Relaxed surfaces of LiTi3N4 (Pm-3m)

Miller indices refer to the conventional cell with roughly a = 4.2 Å. A slab's termination, or an adsorbate's site, needn't be the most stable one. Unless it was free, the lattice is the bulk crystal's, which may come from another functional.

A (100) slab (3 Li, 12 N and 9 Ti atoms), relaxed in r2SCAN with the first 8 atoms held:
24
Lattice="4.1728 0 0 0 4.1728 0 0 0 25.132" pbc="T T F"
Li 0 0 11.523
N 2.086 0 11.523
N 0 2.086 11.523
Ti 2.086 2.086 11.523
N 0 0 13.609
Ti 2.086 0 13.609
Ti 0 2.086 13.609
N 2.086 2.086 13.609
Li 0 0 7.36
N 2.086 0 7.406
N 0 2.086 7.406
Ti 2.086 2.086 7.358
Ti 2.086 0 9.381
Ti 0 2.086 9.381
N 2.086 2.086 9.364
N 0 0 9.456
Li 0 0 15.687
Ti 2.086 2.086 15.681
N 2.086 0 15.778
N 0 2.086 15.778
Ti 2.086 0 17.673
Ti 0 2.086 17.673
N 2.086 2.086 17.806
N 0 0 17.988

A (110) slab (4 Li, 16 N and 12 Ti atoms), relaxed in r2SCAN:
32
Lattice="4.1728 0 0 0 5.9012 0 0 0 26.5024" pbc="T T F"
N 0 4.634 7.35
Ti 2.086 4.38 7.586
Li 0 3.029 8.807
N 2.086 3.034 8.812
N 2.086 5.83 8.867
Ti 0 5.757 8.966
N 0 1.495 10.185
Ti 2.086 1.51 10.156
N 0 4.43 10.336
Ti 2.086 4.452 10.45
Ti 0 2.913 11.796
N 2.086 2.912 11.77
Li 0 5.889 11.794
N 2.086 5.896 11.766
N 0 1.436 13.227
Ti 2.086 1.416 13.158
N 0 4.386 13.275
Ti 2.086 4.366 13.344
Li 0 2.938 14.708
N 2.086 2.945 14.737
Ti 0 5.863 14.706
N 2.086 5.863 14.732
Ti 2.086 1.502 16.052
N 0 1.48 16.167
N 0 4.446 16.317
Ti 2.086 4.46 16.347
Ti 0 2.807 17.536
N 2.086 2.879 17.636
Li 0 0.078 17.695
N 2.086 0.083 17.69
Ti 2.086 1.429 18.916
N 0 1.683 19.152
